Relaxed surfaces of Sr4Au7 (P2/m)

Miller indices refer to the conventional cell with roughly a = 8.2 Å, b = 4.7 Å, c = 22.1 Å, beta = 97.1°. A slab's termination, or an adsorbate's site, needn't be the most stable one. Unless it was free, the lattice is the bulk crystal's, which may come from another functional.

A (013) slab (63 Au and 36 Sr atoms), relaxed in r2SCAN+rVV10 with the first 42 atoms held:
99
Lattice="8.1879 0 0 -2.8394 26.0936 0 0 0 27.5953" pbc="T T F"
Au 2.607 16.925 11.596
Au -1.501 21.399 11.677
Au 2.595 25.82 11.723
Au 1.344 4.139 11.765
Au 5.426 8.638 11.863
Au -0.077 17.456 11.941
Au 4.004 21.954 12.038
Au 2.754 0.274 12.08
Au 6.85 4.694 12.127
Au 2.741 9.168 12.208
Sr 1.104 14.386 12.774
Sr 5.055 18.852 12.85
Sr 7.87 1.556 12.915
Sr -0.171 10.297 12.943
Sr 0.936 23.239 12.875
Sr 3.817 5.976 12.961
Au 4.003 15.805 13.698
Au -0.093 20.093 13.658
Au 4.01 24.514 13.705
Au 2.762 2.852 13.759
Au 6.817 7.34 13.85
Au 2.674 11.752 13.89
Au -1.468 16.164 13.931
Au 2.587 20.652 14.022
Au 5.441 3.411 14.123
Au 1.346 7.699 14.083
Au -1.501 25.084 14.076
Sr 5.52 13.207 14.838
Sr 1.532 17.528 14.82
Sr 4.413 0.265 14.906
Sr 0.293 4.652 14.931
Sr 5.666 21.948 14.866
Sr 4.245 9.118 15.007
Au 2.607 14.336 15.573
Au 1.344 1.55 15.743
Au -1.501 18.81 15.654
Au 2.595 23.23 15.701
Au -0.077 14.867 15.918
Au 4.004 19.365 16.015
Au 6.85 2.105 16.104
Au -0.085 23.778 16.057
Au 2.741 6.579 16.185
Au -1.676 24.075 7.94
Au 5.265 2.39 7.966
Au 1.217 6.79 8.025
Au 5.292 11.2 8.109
Au 2.683 3.036 8.332
Au 3.925 24.722 8.29
Au 6.834 7.494 8.38
Au 2.786 12.091 8.502
Sr -0.191 12.615 8.828
Sr 0.903 25.799 8.83
Sr -0.348 4.09 8.855
Sr 3.819 8.453 8.914
Sr 5.046 21.433 8.894
Sr 1.038 16.918 8.977
Au 6.843 1.062 9.729
Au 3.9 18.541 9.655
Au -0.111 22.783 9.748
Au 2.792 5.458 9.792
Au 6.883 9.895 9.903
Au 2.567 14.388 9.995
Au -1.494 18.838 9.982
Au 1.315 1.526 10.134
Au 1.423 10.244 10.07
Au 2.565 23.168 10.064
Au 5.456 5.958 10.164
Sr 5.472 15.802 10.749
Sr 1.491 20.145 10.925
Sr -2.548 24.565 10.931
Sr 4.412 2.856 10.961
Sr 0.318 7.225 11.001
Sr 4.311 11.667 11.096
Au 5.45 6.096 15.876
Sr 1.071 11.803 16.671
Sr 5.122 16.234 16.765
Sr 1.027 20.629 16.823
Sr 3.88 3.401 16.874
Sr 5.121 25.056 16.859
Sr -0.111 7.741 17.016
Au -0.117 17.553 17.696
Au 4.003 22.005 17.734
Au 2.76 0.346 17.779
Au 6.844 4.747 17.829
Au 2.784 9.152 17.79
Au 3.922 13.309 17.755
Au 6.662 13.519 17.799
Au 2.671 17.86 17.985
Au -1.385 22.312 18.042
Au 5.55 0.649 18.092
Au 1.467 5.027 18.141
Sr 1.426 14.987 18.741
Sr 5.605 19.508 18.68
Sr 1.52 23.934 18.723
Sr 0.26 2.243 18.779
Sr 4.305 6.625 18.82
Sr 5.504 10.862 18.95
Au 2.554 11.454 19.306
Au 0.026 12.283 19.678

A (212) slab (84 Au and 48 Sr atoms), relaxed in r2SCAN+rVV10 with the first 50 atoms held:
132
Lattice="12.5353 0 0 5.3323 23.4071 0 0 0 26.8285" pbc="T T F"
Sr 3.386 2.927 11.034
Au 10.72 19.969 11.087
Au 14.325 8.594 11.217
Sr 13.188 22.307 11.155
Au 6.268 4.467 11.31
Au 15.192 16.079 11.262
Sr 5.141 18.3 11.304
Au 10.736 0.438 11.427
Sr 9.705 14.174 11.503
Au 8.003 19.809 11.543
Au 12.484 15.708 11.648
Au 8.977 8.805 12.439
Au 13.458 4.704 12.544
Sr 11.756 10.339 12.585
Au 5.392 0.667 12.661
Sr 3.785 6.213 12.784
Au 6.269 8.434 12.826
Au 15.193 20.046 12.778
Sr 8.273 2.205 12.933
Au 7.137 15.919 12.871
Au 10.741 4.544 13.001
Au 2.671 0.509 13.112
Sr 9.984 17.561 13.144
Sr 5.54 21.586 13.054
Sr 14.386 13.663 13.228
Au 12.47 19.868 13.22
Au 4.431 15.744 13.337
Au 8.934 11.704 13.492
Au 13.436 7.663 13.647
Au 5.398 3.539 13.764
Sr 7.883 5.846 13.84
Sr 3.482 9.745 13.756
Sr 12.328 1.821 13.93
Au 15.197 22.898 13.872
Au 7.126 18.863 13.983
Au 10.731 7.488 14.113
Sr 9.595 21.202 14.051
Au 2.675 3.361 14.206
Au 11.598 14.973 14.158
Sr 14.082 17.194 14.2
Au 12.475 22.74 14.323
Sr 6.111 13.068 14.399
Au 4.41 18.703 14.439
Au 8.89 14.602 14.544
Au 5.384 7.699 15.335
Au 9.865 3.598 15.44
Sr 8.163 9.233 15.481
Au 7.131 22.969 15.557
Sr 12.727 5.107 15.68
Au 11.599 18.94 15.674
Au 7.97 10.121 8.126
Au 3.417 13.871 8.13
Sr 2.888 7.729 8.176
Sr 10.88 11.538 8.235
Au 4.406 2.044 8.325
Sr 7.196 3.77 8.262
Au 12.449 6.355 8.308
Au 5.254 9.872 8.359
Au 14.192 21.331 8.429
Sr 16.869 23.188 8.418
Au 1.696 1.629 8.533
Au 9.756 5.823 8.51
Au 6.12 17.34 8.542
Sr 8.777 19.13 8.565
Au 11.483 20.978 8.642
Sr 13.261 15.169 8.718
Au 15.965 16.836 8.729
Au 12.659 9.186 9.048
Au 4.605 5.446 9.34
Sr 15.061 11.314 9.648
Au 9.104 1.731 9.652
Sr 7.204 7.332 9.848
Au 6.349 21.138 9.79
Sr 11.867 3.411 9.923
Au 9.913 9.267 9.894
Au 10.811 17.1 9.942
Au 1.903 5.581 10.129
Sr 9.137 22.741 10.089
Au 6.366 1.551 10.247
Sr 13.613 18.723 10.197
Sr 5.445 14.771 10.267
Au 8.091 16.751 10.44
Au 16.155 20.932 10.369
Au 12.495 12.862 10.699
Au 4.481 8.966 10.833
Au 8.992 4.65 10.884
Sr 7.12 10.88 10.94
Au 0.929 0.615 10.979
Sr 11.466 6.912 11.105
Au 2.677 7.276 15.709
Sr 4.683 1.064 15.822
Au 3.54 14.94 15.78
Sr 14.514 20.499 15.829
Au 7.145 3.401 15.881
Sr 6.399 16.518 15.871
Au 16.942 22.802 16.003
Sr 10.744 12.536 16.054
Au 13.398 14.445 16.139
Au 8.875 18.75 16.101
Au 5.356 10.551 16.274
Au 1.71 2.486 16.619
Au 9.78 6.659 16.55
Sr 12.464 8.593 16.716
Au 11.518 21.821 16.746
Sr 4.293 4.662 16.759
Sr 8.721 0.611 16.948
Au 15.943 17.885 16.863
Au 7.058 6.32 17.05
Sr 6.011 20.011 17.05
Sr 10.749 16.11 17.135
Au 11.508 2.266 17.194
Au 8.015 14.274 17.157
Sr 2.894 12.227 17.262
Au 8.766 21.706 17.343
Au 13.27 18.164 17.772
Au 5.225 14.31 17.956
Au 1.923 6.414 18.227
Sr 4.541 8.215 18.229
Au 6.389 2.403 18.337
Sr 9.072 4.268 18.405
Au 11.752 6.046 18.447
Au 8.136 17.476 18.445
Au 16.139 21.743 18.42
Au 3.678 2.064 18.542
Sr 0.98 0.226 18.563
Au 12.669 13.506 18.611
Au 13.486 21.036 18.598
Sr 6.997 11.902 18.66
Au 5.409 17.125 18.67
Sr 14.939 15.753 18.795
Sr 10.559 19.638 18.758
Au 9.945 13.306 18.871

A (011) slab (63 Au and 36 Sr atoms), relaxed in r2SCAN+rVV10:
99
Lattice="8.1879 0 0 -2.8394 22.3762 0 0 0 29.4522" pbc="T T F"
Au 2.208 22.368 7.927
Sr 7.765 1.605 8.366
Sr 1.221 12.688 8.372
Au 4.011 14.499 8.374
Au -1.435 14.935 8.521
Au 2.81 3.423 8.56
Au 5.508 4.038 8.64
Sr 1.543 16.424 9.086
Au -1.454 17.83 9.117
Sr 0.332 5.352 9.192
Au 5.474 6.903 9.281
Au 4.07 18.613 9.339
Au 2.778 7.669 9.455
Sr 0.915 20.116 9.758
Sr -0.225 8.955 9.929
Au 3.975 21.474 9.964
Au 2.609 10.463 10.089
Au -1.501 22.204 10.208
Sr 5.376 12.372 10.32
Sr 4.329 1.339 10.556
Au 1.348 2.772 10.811
Au 2.656 13.959 10.78
Au -0.092 14.189 10.803
Au 6.832 3.335 10.977
Sr 5.151 15.996 11.148
Sr 3.854 4.956 11.265
Au -0.105 17.555 11.546
Au 2.612 18.048 11.641
Au 6.829 6.588 11.696
Au 1.375 6.957 11.762
Sr 5.633 19.596 11.969
Sr 4.244 8.568 12.118
Au 2.602 21.108 12.348
Au -0.083 21.649 12.502
Sr 1.182 11.783 12.655
Sr 7.873 0.808 12.803
Au 4.036 13.452 13.084
Au -1.452 13.844 13.137
Au 2.737 2.372 13.177
Au 5.426 2.989 13.313
Sr 1.509 15.453 13.453
Sr 0.272 4.416 13.574
Au -1.495 16.918 13.834
Au 5.429 5.988 13.98
Au 4.01 17.549 13.965
Au 2.746 6.595 14.123
Sr 0.958 19.063 14.3
Sr -0.154 7.962 14.414
Au 4.018 20.511 14.634
Au 2.674 9.678 14.726
Au -1.509 21.222 14.818
Sr 5.502 11.394 15.038
Sr 4.39 0.294 15.153
Au 2.602 12.761 15.329
Au 1.339 1.807 15.487
Au -0.08 13.369 15.473
Au 6.844 2.438 15.618
Sr 5.076 14.94 15.878
Sr 3.839 3.903 15.999
Au -0.078 16.368 16.14
Au 6.801 5.513 16.316
Au 2.611 16.984 16.275
Au 1.312 5.904 16.368
Sr 5.664 18.548 16.65
Sr 4.167 7.573 16.797
Au 2.593 20.084 16.951
Au -0.093 20.625 17.104
Sr 1.104 10.789 17.334
Sr 5.064 22.137 17.483
Au 3.974 12.4 17.69
Au 2.737 1.309 17.811
Au -1.481 12.769 17.756
Au 5.453 1.802 17.906
Sr 1.494 14.4 18.188
Sr 0.198 3.361 18.304
Au -1.483 16.022 18.475
Au 5.441 5.168 18.65
Au 4.001 16.585 18.642
Au 2.693 5.397 18.672
Sr 1.02 18.017 18.896
Sr -0.027 6.984 19.132
Au 4.01 19.528 19.244
Au 2.74 8.894 19.363
Sr 5.573 10.402 19.523
Au -1.466 20.259 19.489
Sr 1.594 21.617 19.695
Au 2.57 11.688 19.997
Au 1.279 0.744 20.113
Au -0.126 12.454 20.172
Au 6.803 1.526 20.335
Sr 5.017 14.005 20.261
Sr 3.806 2.933 20.366
Au -0.16 15.319 20.812
Au 6.784 4.421 20.931
Au 2.538 15.934 20.892
Au 1.338 4.857 21.079
Sr 4.128 6.669 21.08
Sr 5.772 17.751 21.087
Au 0.301 19.365 21.525
